Relaxed point defects in BaMgAl (P4/nmm)

Each is one defect in a periodic cell, named by the atoms that it adds and removes. Nearby atoms may have rearranged, and its site needn't be the most stable one. Unless it was free, the lattice is the bulk crystal's, which may come from another functional.

One Ba vacancy (Al16Ba15Mg16), relaxed in r2SCAN:
47
Lattice="0 -9.8083 8.13 -9.8083 0 8.13 -19.6165 -19.6165 16.2599" pbc="T T T"
Ba -3.678 -3.678 5.401
Al -6.056 -6.056 6.583
Mg -6.236 -8.582 8.055
Mg -1.275 -8.582 8.113
Mg -8.582 -6.236 8.055
Mg -8.582 -1.275 8.113
Al -8.582 -8.582 9.814
Al -3.703 -8.582 9.751
Al -8.582 -3.703 9.751
Ba -11.029 -11.029 10.818
Ba -6.136 -11.029 10.818
Ba -11.029 -6.136 10.818
Ba -13.486 -13.486 13.531
Ba -8.582 -13.491 13.558
Ba -13.491 -8.582 13.558
Ba -8.582 -8.582 13.551
Al -15.95 -15.95 14.628
Al -11.022 -11.022 14.628
Al -11.108 -15.865 14.713
Al -15.865 -11.108 14.713
Mg -15.89 -18.39 16.243
Mg -10.929 -18.39 16.185
Mg -18.39 -15.89 16.243
Mg -18.39 -10.929 16.185
Mg -13.554 -15.949 16.295
Mg -15.949 -13.554 16.295
Mg -11.024 -13.419 16.295
Mg -13.419 -11.024 16.295
Al -18.39 -18.39 17.669
Al -13.461 -18.39 17.881
Al -18.39 -13.461 17.881
Al -13.486 -13.486 17.876
Ba -20.737 -20.737 19.068
Ba -16.044 -20.737 19.068
Ba -20.737 -16.044 19.068
Ba -16.044 -16.044 19.068
Ba -18.39 -23.29 21.688
Ba -23.29 -18.39 21.688
Al -20.831 -25.759 22.758
Al -20.916 -20.916 22.843
Al -25.759 -20.831 22.758
Mg -23.227 -25.757 24.425
Mg -20.832 -23.362 24.425
Mg -25.757 -23.227 24.425
Mg -23.362 -20.832 24.425
Al -23.295 -23.295 26.006
Ba -25.752 -25.752 27.078

One Mg vacancy (Al16Ba16Mg15), relaxed in r2SCAN:
47
Lattice="0 -9.8083 8.13 -9.8083 0 8.13 -19.6165 -19.6165 16.2599" pbc="T T T"
Ba -3.658 -3.685 5.437
Al -6.128 -6.104 6.479
Mg -6.128 -8.585 8.128
Mg -1.286 -8.585 8.056
Mg -8.576 -6.136 8.128
Mg -3.679 -6.136 8.128
Mg -8.659 -1.308 8.128
Al -8.608 -8.585 9.777
Al -3.647 -8.585 9.777
Al -8.581 -3.693 9.788
Ba -11.027 -11.054 10.818
Ba -11.027 -6.115 10.818
Ba -6.128 -10.958 10.869
Ba -13.563 -8.585 13.516
Ba -8.745 -8.585 13.479
Ba -13.466 -13.484 13.567
Ba -8.597 -13.494 13.567
Al -11.019 -15.94 14.597
Al -15.936 -11.065 14.609
Al -11.044 -11.038 14.597
Al -15.936 -16.958 15.301
Mg -10.969 -18.393 16.186
Mg -18.467 -15.861 16.258
Mg -13.405 -15.861 16.258
Mg -11.032 -13.489 16.258
Mg -15.936 -13.426 16.329
Mg -18.385 -11.033 16.258
Mg -13.487 -11.033 16.258
Al -17.37 -18.393 17.214
Al -14.502 -18.393 17.214
Al -18.389 -13.476 17.918
Al -13.483 -13.476 17.918
Ba -20.845 -20.862 18.948
Ba -20.845 -15.923 18.948
Ba -15.936 -21.01 19.036
Ba -15.936 -15.775 19.036
Ba -23.127 -18.393 21.609
Ba -18.309 -18.393 21.646
Ba -18.405 -23.292 21.697
Al -20.852 -25.748 22.727
Al -20.828 -20.846 22.727
Al -25.744 -19.827 23.431
Mg -20.84 -23.297 24.388
Mg -23.213 -20.924 24.388
Mg -25.744 -23.359 24.459
Al -23.291 -23.309 26.048
Ba -25.744 -25.828 27.129

One Al vacancy (Al15Ba16Mg16), relaxed in r2SCAN:
47
Lattice="0 -9.8083 8.13 -9.8083 0 8.13 -19.6165 -19.6165 16.2599" pbc="T T T"
Ba -3.678 -3.678 5.464
Al -6.138 -6.138 6.509
Mg -1.273 -8.582 8.072
Mg -3.684 -6.148 8.124
Mg -6.148 -3.684 8.124
Mg -8.582 -1.273 8.072
Mg -6.064 -8.582 8.152
Mg -8.582 -6.064 8.152
Al -8.582 -8.582 9.697
Al -3.635 -8.582 9.781
Al -8.582 -3.635 9.781
Ba -11.042 -11.042 10.841
Ba -6.122 -11.042 10.841
Ba -11.042 -6.122 10.841
Ba -8.582 -13.501 13.515
Ba -13.501 -8.582 13.515
Ba -8.582 -8.582 13.489
Ba -13.486 -13.486 13.594
Al -11.026 -15.947 14.639
Al -15.947 -11.026 14.639
Al -15.949 -15.949 14.651
Al -11.024 -11.024 14.651
Mg -15.892 -18.39 16.202
Mg -18.39 -15.892 16.202
Mg -11.1 -18.39 16.282
Mg -13.481 -15.956 16.254
Mg -15.956 -13.481 16.254
Mg -11.017 -13.492 16.254
Mg -18.39 -11.1 16.282
Mg -13.492 -11.017 16.254
Al -13.53 -18.39 17.911
Al -18.39 -13.53 17.911
Al -13.486 -13.486 17.856
Ba -20.879 -20.879 18.977
Ba -15.902 -20.879 18.977
Ba -20.879 -15.902 18.977
Ba -15.902 -15.902 18.977
Ba -18.39 -23.28 21.645
Ba -23.28 -18.39 21.645
Ba -18.39 -18.39 21.844
Al -20.832 -25.757 22.781
Al -25.757 -20.832 22.781
Al -20.834 -20.834 22.769
Mg -20.825 -23.289 24.384
Mg -23.289 -20.825 24.384
Al -23.295 -23.295 25.986
Ba -25.739 -25.739 27.101
